Relaxed structures from a DFT study of these cases:
- HfCl4 adsorbed on a full inhibitor layer of acetylacetone (enol) (bound by Hacac + OH* → C5H7O2* + H2O; 2.0 per nm²) on amorphous TiO2 with 4.1 OH per nm²
- the reaction O-H* + HfCl4 → O-HfCl3* + HCl at a full inhibitor layer of acetylacetone (enol) (bound by Hacac + OH* → C5H7O2* + H2O; 2.0 per nm²) on amorphous TiO2 with 4.1 OH per nm²
- the reaction [C5H7O2]* + HfCl4 → Cl* + [C5H7O2]HfCl3* at a full inhibitor layer of acetylacetone (enol) (bound by Hacac + OH* → C5H7O2* + H2O; 2.0 per nm²) on amorphous TiO2 with 4.1 OH per nm²
- HfCl4 adsorbed on a full inhibitor layer of acetylacetone (enol) (bound by Hacac + OH* → C5H7O2* + H2O; 2.0 per nm²), less one molecule per cell, on amorphous TiO2 with 4.1 OH per nm²
- the reaction [C5H7O2]* + HfCl4 → Cl* + [C5H7O2]HfCl3* at a full inhibitor layer of acetylacetone (enol) (bound by Hacac + OH* → C5H7O2* + H2O; 2.0 per nm²), less one molecule per cell, on amorphous TiO2 with 4.1 OH per nm²
- the reaction O-H* + HfCl4 → O-HfCl3* + HCl at a full inhibitor layer of acetylacetone (enol) (bound by Hacac + OH* → C5H7O2* + H2O; 2.0 per nm²), less one molecule per cell, on amorphous TiO2 with 4.1 OH per nm²

They can include metastable forms and reference structures, such as a clean host or a free molecule. Learned potentials proposed many of the starting structures, and made any amorphous part.

A slab (C15Cl4H24HfO78Ti36), relaxed in r2SCAN+rVV10 with the first 47 atoms held:
158
Lattice="13 0 0 -6.5 11.2583 0 0 0 27.5" pbc="T T F"
O 7.145 3.862 6
O -3.152 5.491 6.403
O 4.19 3.112 6.476
O 3.922 0.177 6.751
Ti 8.773 4.061 6.781
O -2.293 8.465 6.923
O 9.6 2.466 7.042
Ti 5.65 3.967 7.069
Ti -2.344 6.75 7.476
Ti 3.905 1.723 7.724
O 5.365 5.664 7.66
Ti -2.189 10.043 7.885
O -0.652 6.258 7.987
Ti 9.406 1.253 8.396
O 8.118 4.448 8.43
O 4.618 8.38 8.356
O 4.009 11.092 8.418
O 5.609 2.754 8.466
O 7.615 0.843 8.588
O 2.293 1.978 8.579
O -0.467 9.516 8.633
O -3.709 9.711 8.83
Ti 5.281 6.845 9.042
O 4.681 0.531 9.054
O -3.212 6.684 9.059
O 7.301 7.459 9.077
O 1.489 4.777 9.332
O 6.505 10.214 9.357
Ti 4.756 9.804 9.48
Ti 6.247 1.338 9.596
Ti 8.244 5.801 9.605
Ti 0.101 5.889 9.558
Ti -5.105 9.102 9.731
O 9.809 2.031 9.945
O 3.756 6.204 9.909
Ti 1.299 1.832 10.098
Ti 0.307 9.35 10.187
O 2.165 9.78 10.227
O -0.526 1.768 10.281
O 6.402 5.481 10.282
O 0.693 7.411 10.531
Ti 2.87 4.807 10.566
O -1.097 5.112 10.661
O 4.293 3.589 10.766
O 5.373 8.192 10.752
O -0.17 11.157 10.923
O 1.778 0.325 10.963
O 6.801 2.554 11.112
Ti 10.977 1.432 11.207
O 8.886 5.037 11.156
O -1.404 9.002 11.233
O 1.81 3.085 11.337
O 4.405 10.733 11.267
Ti 5.819 4.221 11.407
O -4.41 8.868 11.461
Ti -2.458 4.971 11.824
Ti 2.668 10.138 11.961
O 10.691 3.083 12.145
O 1.949 5.513 12.097
O 8.84 0.765 12.16
O 4.681 5.58 12.277
Ti 1.52 7.303 12.288
O 3.128 8.112 12.277
Ti -2.811 8.64 12.312
Ti 5.066 7.503 12.363
O 0.937 9.345 12.404
O -2.479 6.805 12.482
Ti 2.107 0.027 12.741
Ti 7.534 1.852 12.73
Ti -0.72 10.432 12.662
O -2.686 10.654 12.761
O 6.82 7.003 12.995
O 11.813 1.197 13.163
Ti 1.832 3.364 13.203
O 6.193 3.862 13.346
O 5.489 8.954 13.478
O 6.423 0.668 13.556
O 2.125 1.612 13.551
O -5.668 10.386 13.736
O -2.154 4.821 13.76
Ti -1.5 3.038 13.892
O 0.569 6.9 13.913
O -1.159 9.065 13.865
O 3.447 10.325 13.858
Ti 5.292 10.781 13.932
O 0.235 3.636 13.967
H 0.257 5.985 14.006
O -3.827 8.211 14.034
Ti 7.288 8.354 14.047
O 8.362 2.727 14.145
Ti 4.686 4.961 14.066
O 3.181 4.01 14.243
Ti -2.937 6.499 14.358
O 4.323 6.755 14.4
O 8.492 5.606 14.756
H 7.555 0.396 14.983
Ti 7.375 4.271 14.959
O 1.492 8.954 15.184
Ti -0.292 8.257 15.299
O 10.739 2.626 15.463
O -1.645 6.973 15.456
O 8.325 0.437 15.587
O 5.792 5.075 15.588
Ti 2.86 9.896 15.645
O 5.023 11.048 15.715
O 6.745 7.923 15.821
Ti 9.067 2.141 16.011
Ti 4.946 7.104 16.088
O 4.052 8.591 16.261
O -0.764 9.852 16.351
O 7.898 3.41 16.506
H 5.472 10.69 16.517
Cl -4.015 9.952 16.719
H 2.56 3.465 16.911
O 3.55 6.02 16.953
O 0.188 7.507 17.119
H 4.632 0.681 17.282
H 1.51 4.692 17.589
Cl 9.218 6.453 17.573
C -0.885 10.081 17.605
O 2.525 10.257 17.587
O 9.576 1.613 17.747
Hf 7.669 8.278 17.727
C 2.428 4.132 17.77
C 3.59 5.067 17.794
H 6.295 0.799 17.862
C 5.355 0.247 17.973
O 5.988 6.722 17.972
C -0.24 7.827 18.273
Cl 5.939 9.912 18.354
C -0.754 9.092 18.575
H 2.351 3.53 18.673
C 4.661 4.882 18.673
C 5.789 5.691 18.748
H 2.869 8.085 18.747
C 2.83 10.209 18.806
H 5.005 0.344 18.999
C 9.786 1.368 18.991
H -0.827 5.965 19.055
H 7.712 4.994 19.193
C -0.143 6.772 19.331
H 4.609 4.05 19.361
H 0.866 6.357 19.354
C 9.638 0.112 19.549
H 11.256 2.811 19.452
C 2.825 8.877 19.492
H 9.61 3.396 19.608
H -1.018 9.322 19.597
C 6.84 5.362 19.743
C 10.256 2.536 19.797
Cl -4.638 8.511 20.032
H 1.897 8.778 20.063
H 3.662 8.797 20.186
H 7.17 6.254 20.277
H -0.418 7.146 20.315
H 6.499 4.6 20.44
H 3.377 11.253 20.596
H 10.293 2.315 20.861

A slab (C15Cl4H24HfO78Ti36), relaxed in r2SCAN+rVV10 with the first 47 atoms held:
158
Lattice="13 0 0 -6.5 11.2583 0 0 0 27.5" pbc="T T F"
O 7.145 3.862 6
O -3.152 5.491 6.403
O 4.19 3.112 6.476
O 3.922 0.177 6.751
Ti 8.773 4.061 6.781
O -2.293 8.465 6.923
O 9.6 2.466 7.042
Ti 5.65 3.967 7.069
Ti -2.344 6.75 7.476
Ti 3.905 1.723 7.724
O 5.365 5.664 7.66
Ti -2.189 10.043 7.885
O -0.652 6.258 7.987
Ti 9.406 1.253 8.396
O 8.118 4.448 8.43
O 4.618 8.38 8.356
O 4.009 11.092 8.418
O 5.609 2.754 8.466
O 7.615 0.843 8.588
O 2.293 1.978 8.579
O -0.467 9.516 8.633
O -3.709 9.711 8.83
Ti 5.281 6.845 9.042
O 4.681 0.531 9.054
O -3.212 6.684 9.059
O 7.301 7.459 9.077
O 1.489 4.777 9.332
O 6.505 10.214 9.357
Ti 4.756 9.804 9.48
Ti 6.247 1.338 9.596
Ti 8.244 5.801 9.605
Ti 0.101 5.889 9.558
Ti -5.105 9.102 9.731
O 9.809 2.031 9.945
O 3.756 6.204 9.909
Ti 1.299 1.832 10.098
Ti 0.307 9.35 10.187
O 2.165 9.78 10.227
O -0.526 1.768 10.281
O 6.402 5.481 10.282
O 0.693 7.411 10.531
Ti 2.87 4.807 10.566
O -1.097 5.112 10.661
O 4.293 3.589 10.766
O 5.373 8.192 10.752
O -0.17 11.157 10.923
O 1.778 0.325 10.963
O 6.787 2.543 11.088
O 8.89 5.006 11.143
Ti 10.988 1.418 11.195
O -1.387 8.966 11.219
O 1.806 3.103 11.318
O 4.394 10.707 11.309
Ti 5.821 4.236 11.42
O -4.36 8.792 11.412
Ti -2.472 4.955 11.826
Ti 2.648 10.119 11.957
O 8.79 0.73 12.147
O 10.705 3.068 12.12
O 1.951 5.514 12.1
Ti 1.474 7.295 12.308
Ti 5.083 7.463 12.344
Ti -2.789 8.595 12.308
O 4.715 5.551 12.389
O 3.098 8.098 12.38
O 0.915 9.335 12.392
O -2.505 6.752 12.516
Ti -0.744 10.43 12.642
Ti 2.149 0.106 12.737
Ti 7.495 1.848 12.719
O -2.665 10.663 12.682
O 6.865 7.098 12.852
O 11.847 1.189 13.099
Ti 1.825 3.465 13.184
O 6.379 3.856 13.276
O -5.723 10.363 13.412
O 6.372 0.684 13.536
O 2.08 1.709 13.516
O 5.366 8.953 13.453
O -2.376 4.718 13.821
O 0.387 6.79 13.825
O -1.222 9.032 13.843
Ti -1.504 3.018 13.86
O 0.179 3.748 13.885
H 0.195 5.841 13.928
Ti 7.296 8.472 13.898
Ti 5.254 10.766 13.864
O -3.852 8.219 14.006
O 3.428 10.525 14.057
O 8.414 2.573 14.204
O 3.179 4.104 14.223
Ti 4.831 4.822 14.205
Ti -3.127 6.444 14.369
O 4.916 6.584 14.714
O 8.291 5.691 14.942
O 1.307 8.859 15.044
H 7.368 0.414 15.058
Ti 7.485 4.089 15.053
Ti -0.451 8.106 15.254
O 10.896 2.312 15.414
O -1.903 6.935 15.527
O 8.078 0.369 15.731
O 5.799 4.205 15.663
O 6.78 8.518 15.729
Ti 2.57 9.823 15.682
O 5.769 11.053 15.691
Cl -3.892 10.915 15.795
H 12.05 0.694 16.003
Ti 9.172 1.946 15.979
O 3.942 8.699 16.042
Ti 5.154 7.418 16.313
O -0.878 9.479 16.545
O 8.305 3.351 16.586
O 0.267 7.085 16.872
Hf -5.745 10.044 17.064
H 3.325 3.332 17.217
O 3.947 6.151 17.204
O 6.536 6.451 17.399
O 9.794 1.146 17.583
H 2.104 4.537 17.605
O 2.229 9.878 17.642
C -1.006 9.457 17.822
C 3.041 4.103 17.943
C 4.129 5.124 17.956
H -2.177 11.217 17.961
C -0.194 7.158 18.056
H 6.043 0.174 18.274
Cl 0.425 0.868 18.265
H -0.279 5.068 18.408
H 8.542 5.202 18.402
C 6.469 5.623 18.365
Cl -4.2 8.934 18.494
Cl 5.473 8.994 18.475
C -1.312 10.771 18.453
C -0.819 8.299 18.571
C 5.299 4.927 18.682
C 9.831 1.019 18.867
H 2.922 3.609 18.908
C 0.031 5.97 18.939
C 2.56 9.926 18.859
H 2.593 7.814 19.014
C 7.739 5.398 19.114
H 1.098 5.868 19.15
H 11.341 2.411 19.336
H 9.713 3.086 19.298
H 5.346 4.112 19.391
H -1.492 10.68 19.521
C 2.999 11.102 19.506
C 10.301 2.221 19.614
H 7.992 6.326 19.634
H -1.089 8.317 19.617
C 2.419 8.672 19.663
H 7.656 4.582 19.829
H -0.509 6.05 19.881
H 1.396 8.61 20.044
H 3.11 8.659 20.503
H 3.162 11.05 20.573
H 10.23 2.091 20.691

A slab (C15Cl4H24HfO78Ti36), relaxed in r2SCAN+rVV10 with the first 47 atoms held:
158
Lattice="13 0 0 -6.5 11.2583 0 0 0 27.5" pbc="T T F"
O 7.145 3.862 6
O -3.152 5.491 6.403
O 4.19 3.112 6.476
O 3.922 0.177 6.751
Ti 8.773 4.061 6.781
O -2.293 8.465 6.923
O 9.6 2.466 7.042
Ti 5.65 3.967 7.069
Ti -2.344 6.75 7.476
Ti 3.905 1.723 7.724
O 5.365 5.664 7.66
Ti -2.189 10.043 7.885
O -0.652 6.258 7.987
Ti 9.406 1.253 8.396
O 8.118 4.448 8.43
O 4.618 8.38 8.356
O 4.009 11.092 8.418
O 5.609 2.754 8.466
O 7.615 0.843 8.588
O 2.293 1.978 8.579
O -0.467 9.516 8.633
O -3.709 9.711 8.83
Ti 5.281 6.845 9.042
O 4.681 0.531 9.054
O -3.212 6.684 9.059
O 7.301 7.459 9.077
O 1.489 4.777 9.332
O 6.505 10.214 9.357
Ti 4.756 9.804 9.48
Ti 6.247 1.338 9.596
Ti 8.244 5.801 9.605
Ti 0.101 5.889 9.558
Ti -5.105 9.102 9.731
O 9.809 2.031 9.945
O 3.756 6.204 9.909
Ti 1.299 1.832 10.098
Ti 0.307 9.35 10.187
O 2.165 9.78 10.227
O -0.526 1.768 10.281
O 6.402 5.481 10.282
O 0.693 7.411 10.531
Ti 2.87 4.807 10.566
O -1.097 5.112 10.661
O 4.293 3.589 10.766
O 5.373 8.192 10.752
O -0.17 11.157 10.923
O 1.778 0.325 10.963
O 6.803 2.556 11.11
Ti 10.976 1.435 11.209
O 8.888 5.044 11.159
O -1.394 9.005 11.249
O 1.811 3.083 11.34
O 4.407 10.732 11.273
Ti 5.82 4.222 11.408
O -4.412 8.863 11.456
Ti -2.455 4.976 11.826
Ti 2.667 10.142 11.961
O 10.698 3.088 12.144
O 1.949 5.516 12.098
O 8.843 0.767 12.157
O 4.682 5.579 12.279
Ti 1.516 7.301 12.288
O 3.126 8.109 12.274
Ti -2.821 8.64 12.309
Ti 5.057 7.502 12.362
O 0.937 9.343 12.409
O -2.461 6.811 12.479
Ti 2.106 0.024 12.74
Ti 7.537 1.858 12.729
Ti -0.714 10.425 12.669
O -2.689 10.64 12.769
O 6.815 7.002 12.999
O 11.808 1.199 13.166
Ti 1.841 3.355 13.206
O 6.205 3.866 13.346
O 5.479 8.95 13.479
O 6.429 0.674 13.553
O 2.127 1.605 13.558
O -5.684 10.387 13.713
O -2.148 4.825 13.762
Ti -1.491 3.043 13.891
O 0.555 6.894 13.911
O -1.138 9.089 13.914
O 3.436 10.318 13.86
Ti 5.276 10.777 13.924
O 0.245 3.641 13.97
H 0.32 5.96 14.037
O -3.831 8.211 14.014
Ti 7.281 8.356 14.045
O 8.377 2.735 14.137
Ti 4.696 4.964 14.069
O 3.198 4.002 14.234
Ti -2.934 6.501 14.352
O 4.322 6.752 14.405
O 8.502 5.624 14.767
H 7.574 0.407 14.972
Ti 7.39 4.279 14.958
O 1.457 9.004 15.205
Ti -0.299 8.223 15.319
O 10.756 2.633 15.465
O -1.7 6.99 15.506
O 8.337 0.448 15.584
O 5.815 5.082 15.589
Ti 2.852 9.901 15.662
O 4.995 11.028 15.713
O 6.729 7.939 15.82
Ti 9.08 2.149 16.005
Ti 4.948 7.103 16.096
O 4.015 8.561 16.284
O 7.912 3.414 16.498
H 5.464 10.712 16.519
O -0.791 9.58 16.619
Cl -4.066 9.987 16.558
H 3.185 3.15 16.987
O 3.634 5.912 16.954
O 0.384 7.199 16.965
H 1.83 4.221 17.294
O 2.531 10.271 17.602
O 9.59 1.622 17.742
C 2.772 3.864 17.709
Cl 9.06 6.414 17.656
Hf 7.672 8.364 17.712
C 3.743 4.99 17.822
C -0.932 9.56 17.895
H 4.331 0.024 17.994
O 5.944 6.878 18.03
C -0.055 7.288 18.151
H 6.024 0.29 18.414
Cl 5.945 9.975 18.388
C -1.318 10.856 18.524
H -0.202 5.221 18.573
H 2.618 3.343 18.653
C -0.699 8.425 18.661
C 4.719 5.014 18.826
H 3.149 8.142 18.791
C 2.827 10.236 18.825
C 5.722 5.968 18.935
C 9.719 1.408 19.001
C 0.201 6.117 19.05
H 1.279 5.972 19.161
H 11.065 2.956 19.519
C 2.839 8.904 19.507
C 9.59 0.151 19.566
H 9.376 3.419 19.581
H 4.677 4.25 19.589
H -1.559 10.737 19.578
H -0.97 8.446 19.707
C 10.071 2.61 19.817
H 7.637 5.833 19.832
H 1.816 8.673 19.823
Cl -4.388 8.798 19.902
H -0.254 6.245 20.031
C 6.598 5.977 20.136
H 3.488 8.902 20.381
H 9.787 0.051 20.624
H 6.558 6.96 20.612
H 6.305 5.209 20.848
H 10.067 2.402 20.884

A slab (C15H24O78Ti36), relaxed in r2SCAN+rVV10 with the first 47 atoms held:
153
Lattice="13 0 0 -6.5 11.2583 0 0 0 27.5" pbc="T T F"
O 7.145 3.862 6
O -3.152 5.491 6.403
O 4.19 3.112 6.476
O 3.922 0.177 6.751
Ti 8.773 4.061 6.781
O -2.293 8.465 6.923
O 9.6 2.466 7.042
Ti 5.65 3.967 7.069
Ti -2.344 6.75 7.476
Ti 3.905 1.723 7.724
O 5.365 5.664 7.66
Ti -2.189 10.043 7.885
O -0.652 6.258 7.987
Ti 9.406 1.253 8.396
O 8.118 4.448 8.43
O 4.618 8.38 8.356
O 4.009 11.092 8.418
O 5.609 2.754 8.466
O 7.615 0.843 8.588
O 2.293 1.978 8.579
O -0.467 9.516 8.633
O -3.709 9.711 8.83
Ti 5.281 6.845 9.042
O 4.681 0.531 9.054
O -3.212 6.684 9.059
O 7.301 7.459 9.077
O 1.489 4.777 9.332
O 6.505 10.214 9.357
Ti 4.756 9.804 9.48
Ti 6.247 1.338 9.596
Ti 8.244 5.801 9.605
Ti 0.101 5.889 9.558
Ti -5.105 9.102 9.731
O 9.809 2.031 9.945
O 3.756 6.204 9.909
Ti 1.299 1.832 10.098
Ti 0.307 9.35 10.187
O 2.165 9.78 10.227
O -0.526 1.768 10.281
O 6.402 5.481 10.282
O 0.693 7.411 10.531
Ti 2.87 4.807 10.566
O -1.097 5.112 10.661
O 4.293 3.589 10.766
O 5.373 8.192 10.752
O -0.17 11.157 10.923
O 1.778 0.325 10.963
O 6.791 2.552 11.124
Ti 10.98 1.431 11.203
O 8.887 5.034 11.157
O 1.805 3.087 11.337
O -1.385 8.998 11.254
O 4.392 10.737 11.261
Ti 5.811 4.238 11.425
O -4.409 8.837 11.457
Ti -2.458 4.972 11.823
Ti 2.688 10.11 11.962
O 10.695 3.08 12.142
O 1.931 5.516 12.098
O 8.838 0.744 12.182
O 4.639 5.57 12.269
Ti 1.506 7.3 12.294
O 3.112 8.122 12.29
Ti -2.821 8.626 12.311
Ti 5.087 7.492 12.363
O 0.939 9.346 12.416
O -2.47 6.798 12.478
Ti 2.145 0.07 12.745
Ti 7.536 1.841 12.723
Ti -0.71 10.42 12.661
O -2.667 10.637 12.768
O 6.813 6.976 12.933
O 11.85 1.199 13.144
Ti 1.846 3.394 13.204
O 5.531 9.034 13.34
O 6.223 3.926 13.357
O 6.42 0.668 13.555
O 2.172 1.651 13.57
O -5.584 10.414 13.735
O -2.175 4.812 13.767
Ti -1.484 3.038 13.876
O 0.513 6.867 13.904
O -1.126 9.061 13.917
Ti 5.35 10.796 13.935
O 0.244 3.657 13.976
H 0.295 5.927 14.016
O -3.779 8.222 14.035
Ti 7.31 8.374 13.963
O 3.48 10.365 13.955
O 8.358 2.729 14.15
Ti 4.685 5.035 14.086
O 3.183 4.061 14.235
Ti -2.942 6.499 14.369
O 4.376 6.821 14.375
O 8.539 5.651 14.936
H 7.516 0.381 15.001
Ti 7.38 4.312 14.979
O 1.454 8.914 15.223
Ti -0.33 8.188 15.312
O 10.747 2.571 15.425
O 8.255 0.416 15.647
O 5.83 5.104 15.596
O -1.722 6.953 15.562
O 6.699 7.976 15.589
Ti 2.802 9.877 15.667
O 5.401 11.068 15.74
Ti 9.041 2.135 15.955
Ti 5.062 7.212 16.092
O 4.137 8.722 16.287
H 5.618 10.291 16.28
O 7.91 3.397 16.514
O -0.857 9.639 16.523
H 2.475 3.393 16.676
O 3.467 6.01 16.703
H 1.379 4.697 17.107
O 0.335 7.292 17.069
C 2.252 4.139 17.445
C 3.43 5.061 17.54
H -0.749 2.392 17.61
O 9.722 1.564 17.655
O 2.565 10.228 17.66
H 4.423 0.251 17.783
C -0.77 9.831 17.787
H 6.136 0.637 17.879
O 5.728 6.724 17.898
C -1.134 11.207 18.241
C 0.168 7.618 18.276
C 10.714 1.193 18.375
H 2.05 3.624 18.384
C 4.44 4.839 18.492
C -1.211 2.207 18.585
C 5.539 5.68 18.619
C 3.39 10.145 18.619
H 3.442 8.032 18.723
C -0.354 8.858 18.686
H -1.65 3.151 18.913
C 4.28 11.184 18.944
H 7.487 5.038 19.08
H 0.001 5.692 19.146
H 4.355 3.991 19.158
H 1.629 6.351 19.175
H 5.303 0.024 19.325
H -0.456 1.872 19.292
C 0.576 6.606 19.308
C 3.39 8.877 19.411
C 6.61 5.399 19.625
H -0.386 9.083 19.742
H 5.062 10.988 19.664
H 2.434 8.81 19.938
H 6.898 6.322 20.13
H 4.204 8.829 20.132
H 0.412 6.962 20.323
H 6.311 4.645 20.351

A slab (C15H24O78Ti36), relaxed in r2SCAN+rVV10 with the first 47 atoms held:
153
Lattice="13 0 0 -6.5 11.2583 0 0 0 27.5" pbc="T T F"
O 7.145 3.862 6
O -3.152 5.491 6.403
O 4.19 3.112 6.476
O 3.922 0.177 6.751
Ti 8.773 4.061 6.781
O -2.293 8.465 6.923
O 9.6 2.466 7.042
Ti 5.65 3.967 7.069
Ti -2.344 6.75 7.476
Ti 3.905 1.723 7.724
O 5.365 5.664 7.66
Ti -2.189 10.043 7.885
O -0.652 6.258 7.987
Ti 9.406 1.253 8.396
O 8.118 4.448 8.43
O 4.618 8.38 8.356
O 4.009 11.092 8.418
O 5.609 2.754 8.466
O 7.615 0.843 8.588
O 2.293 1.978 8.579
O -0.467 9.516 8.633
O -3.709 9.711 8.83
Ti 5.281 6.845 9.042
O 4.681 0.531 9.054
O -3.212 6.684 9.059
O 7.301 7.459 9.077
O 1.489 4.777 9.332
O 6.505 10.214 9.357
Ti 4.756 9.804 9.48
Ti 6.247 1.338 9.596
Ti 8.244 5.801 9.605
Ti 0.101 5.889 9.558
Ti -5.105 9.102 9.731
O 9.809 2.031 9.945
O 3.756 6.204 9.909
Ti 1.299 1.832 10.098
Ti 0.307 9.35 10.187
O 2.165 9.78 10.227
O -0.526 1.768 10.281
O 6.402 5.481 10.282
O 0.693 7.411 10.531
Ti 2.87 4.807 10.566
O -1.097 5.112 10.661
O 4.293 3.589 10.766
O 5.373 8.192 10.752
O -0.17 11.157 10.923
O 1.778 0.325 10.963
O 6.791 2.552 11.125
Ti 10.98 1.43 11.203
O 8.886 5.034 11.157
O 1.805 3.086 11.338
O -1.386 8.999 11.251
O 4.392 10.737 11.261
Ti 5.811 4.238 11.425
O -4.41 8.842 11.459
Ti -2.458 4.972 11.822
Ti 2.687 10.11 11.962
O 10.695 3.08 12.142
O 1.931 5.516 12.097
O 8.839 0.745 12.183
O 4.639 5.569 12.269
Ti 1.508 7.3 12.294
O 3.112 8.123 12.289
Ti -2.819 8.627 12.311
Ti 5.087 7.491 12.362
O 0.939 9.347 12.416
O -2.471 6.799 12.476
Ti 2.145 0.068 12.744
Ti 7.537 1.842 12.724
Ti -0.709 10.421 12.66
O -2.666 10.639 12.768
O 6.813 6.976 12.934
O 11.849 1.198 13.144
Ti 1.847 3.39 13.205
O 5.53 9.034 13.34
O 6.223 3.928 13.359
O 6.421 0.668 13.556
O 2.174 1.648 13.571
O -5.586 10.415 13.739
O -2.174 4.812 13.765
Ti -1.484 3.037 13.874
O 0.521 6.869 13.909
O -1.129 9.055 13.908
Ti 5.349 10.795 13.935
O 0.245 3.655 13.977
H 0.299 5.929 14.019
O -3.779 8.222 14.036
Ti 7.311 8.375 13.963
O 3.478 10.363 13.953
O 8.358 2.732 14.15
Ti 4.684 5.036 14.086
O 3.183 4.059 14.235
Ti -2.94 6.499 14.368
O 4.374 6.821 14.373
O 8.541 5.653 14.937
H 7.519 0.385 15.003
Ti 7.38 4.316 14.98
O 1.446 8.928 15.226
Ti -0.332 8.191 15.308
O 10.748 2.571 15.425
O 8.258 0.421 15.647
O 5.83 5.108 15.597
O -1.718 6.95 15.56
O 6.698 7.978 15.589
Ti 2.803 9.881 15.667
O 5.387 11.064 15.742
Ti 9.041 2.14 15.956
Ti 5.061 7.211 16.09
O 4.131 8.717 16.286
H 5.611 10.289 16.282
O 7.91 3.402 16.514
O -0.892 9.644 16.505
H 2.471 3.406 16.679
O 3.467 6.007 16.7
H 1.371 4.7 17.13
O 0.33 7.32 17.076
C 2.25 4.144 17.457
C 3.424 5.07 17.55
H -0.761 2.417 17.61
H 4.285 0.196 17.731
O 9.723 1.573 17.657
O 2.569 10.233 17.659
C -0.842 9.835 17.771
H 5.975 0.66 17.876
O 5.72 6.738 17.903
C -1.273 11.195 18.216
C 0.144 7.647 18.279
C 10.716 1.2 18.375
H 2.058 3.619 18.393
C 4.424 4.866 18.519
C -1.211 2.215 18.587
C 5.52 5.711 18.644
C 3.392 10.152 18.62
H 3.447 8.041 18.728
C -0.413 8.875 18.679
H -1.65 3.153 18.934
C 4.283 11.191 18.943
H 4.331 4.031 19.199
H 7.467 5.099 19.156
H -0.008 5.729 19.168
H 1.616 6.396 19.184
H 5.129 0.008 19.298
H -0.445 1.873 19.28
C 0.563 6.648 19.319
C 3.388 8.887 19.415
C 6.573 5.456 19.676
H -0.468 9.102 19.734
H 5.065 10.996 19.664
H 2.429 8.82 19.936
H 4.198 8.84 20.141
H 6.839 6.391 20.172
H 0.4 7.011 20.333
H 6.267 4.712 20.407

A slab (C15H24O78Ti36), relaxed in r2SCAN+rVV10 with the first 47 atoms held:
153
Lattice="13 0 0 -6.5 11.2583 0 0 0 27.5" pbc="T T F"
O 7.145 3.862 6
O -3.152 5.491 6.403
O 4.19 3.112 6.476
O 3.922 0.177 6.751
Ti 8.773 4.061 6.781
O -2.293 8.465 6.923
O 9.6 2.466 7.042
Ti 5.65 3.967 7.069
Ti -2.344 6.75 7.476
Ti 3.905 1.723 7.724
O 5.365 5.664 7.66
Ti -2.189 10.043 7.885
O -0.652 6.258 7.987
Ti 9.406 1.253 8.396
O 8.118 4.448 8.43
O 4.618 8.38 8.356
O 4.009 11.092 8.418
O 5.609 2.754 8.466
O 7.615 0.843 8.588
O 2.293 1.978 8.579
O -0.467 9.516 8.633
O -3.709 9.711 8.83
Ti 5.281 6.845 9.042
O 4.681 0.531 9.054
O -3.212 6.684 9.059
O 7.301 7.459 9.077
O 1.489 4.777 9.332
O 6.505 10.214 9.357
Ti 4.756 9.804 9.48
Ti 6.247 1.338 9.596
Ti 8.244 5.801 9.605
Ti 0.101 5.889 9.558
Ti -5.105 9.102 9.731
O 9.809 2.031 9.945
O 3.756 6.204 9.909
Ti 1.299 1.832 10.098
Ti 0.307 9.35 10.187
O 2.165 9.78 10.227
O -0.526 1.768 10.281
O 6.402 5.481 10.282
O 0.693 7.411 10.531
Ti 2.87 4.807 10.566
O -1.097 5.112 10.661
O 4.293 3.589 10.766
O 5.373 8.192 10.752
O -0.17 11.157 10.923
O 1.778 0.325 10.963
O 6.801 2.55 11.12
Ti 10.978 1.433 11.202
O 8.895 5.048 11.163
O 1.808 3.087 11.333
O -1.381 9.006 11.266
O 4.4 10.739 11.268
Ti 5.816 4.23 11.417
O -4.408 8.849 11.462
Ti -2.453 4.989 11.832
Ti 2.68 10.119 11.967
O 10.713 3.093 12.135
O 1.924 5.51 12.102
O 8.848 0.765 12.178
O 4.64 5.555 12.261
Ti 1.518 7.303 12.293
O 3.116 8.113 12.265
Ti -2.819 8.639 12.317
Ti 5.089 7.479 12.361
O 0.945 9.351 12.424
O -2.439 6.809 12.499
Ti 2.127 0.055 12.746
Ti 7.554 1.868 12.731
Ti -0.704 10.434 12.669
O -2.672 10.643 12.775
O 6.819 6.965 12.928
O 11.831 1.195 13.154
Ti 1.836 3.389 13.196
O 6.238 3.915 13.344
O 5.518 8.999 13.364
O 6.442 0.688 13.553
O 2.15 1.64 13.556
O -5.627 10.424 13.747
O -2.198 4.806 13.79
Ti -1.498 3.058 13.877
O -1.107 9.093 13.935
O 3.452 10.318 13.902
Ti 5.317 10.787 13.907
O 0.23 3.648 13.972
O 0.588 6.928 13.954
O -3.777 8.238 14.038
Ti 7.299 8.362 13.972
O 8.41 2.77 14.146
Ti 4.675 5.02 14.073
H 0.388 5.99 14.103
O 3.175 4.038 14.228
Ti -2.921 6.531 14.388
O 4.359 6.793 14.36
H 7.56 0.403 15.033
Ti 7.389 4.348 14.952
O 8.558 5.679 14.958
Ti -0.297 8.247 15.343
O 1.448 9.036 15.341
O 10.8 2.518 15.463
O 5.827 5.109 15.573
O -1.684 6.973 15.556
O 6.702 7.919 15.582
O 8.306 0.473 15.665
Ti 2.901 9.916 15.694
O 5.123 11.132 15.714
H 11.554 0.838 15.864
Ti 9.033 2.19 15.972
Ti 5.067 7.167 16.086
O 4.098 8.645 16.267
O 7.863 3.433 16.495
H 2.432 3.366 16.648
O -0.898 9.657 16.564
O 3.469 5.952 16.691
O 0.355 7.323 17.091
H 1.37 4.671 17.158
C 2.248 4.092 17.447
C 3.438 4.999 17.522
O 9.67 1.781 17.729
O 2.805 10.409 17.665
H 6.186 0.745 17.759
C -0.646 9.921 17.793
H 4.489 0.293 17.869
O 5.728 6.668 17.888
H -1.06 3.073 18.102
C 5.488 0.045 18.23
C 0.368 7.737 18.282
H 2.076 3.553 18.378
C 4.463 4.761 18.456
C 10.592 1.523 18.582
C 5.559 5.605 18.586
H 3.788 8.262 18.682
C -0.072 9.014 18.674
C 3.585 10.374 18.657
C 11.436 2.687 18.993
H 7.508 4.938 18.99
C 10.787 0.255 19.104
H 4.387 3.902 19.109
H 1.926 6.533 19.095
H 5.543 0.165 19.31
H 0.315 5.853 19.259
C 0.886 6.781 19.318
H 10.795 3.491 19.363
C 3.72 9.082 19.396
C 6.65 5.302 19.563
H -0.826 2.42 19.746
H 0.037 9.304 19.709
H 11.519 0.133 19.89
H 2.807 8.937 19.981
H 6.96 6.215 20.072
H 4.575 9.072 20.07
H 6.361 4.541 20.286
H 0.819 7.186 20.326
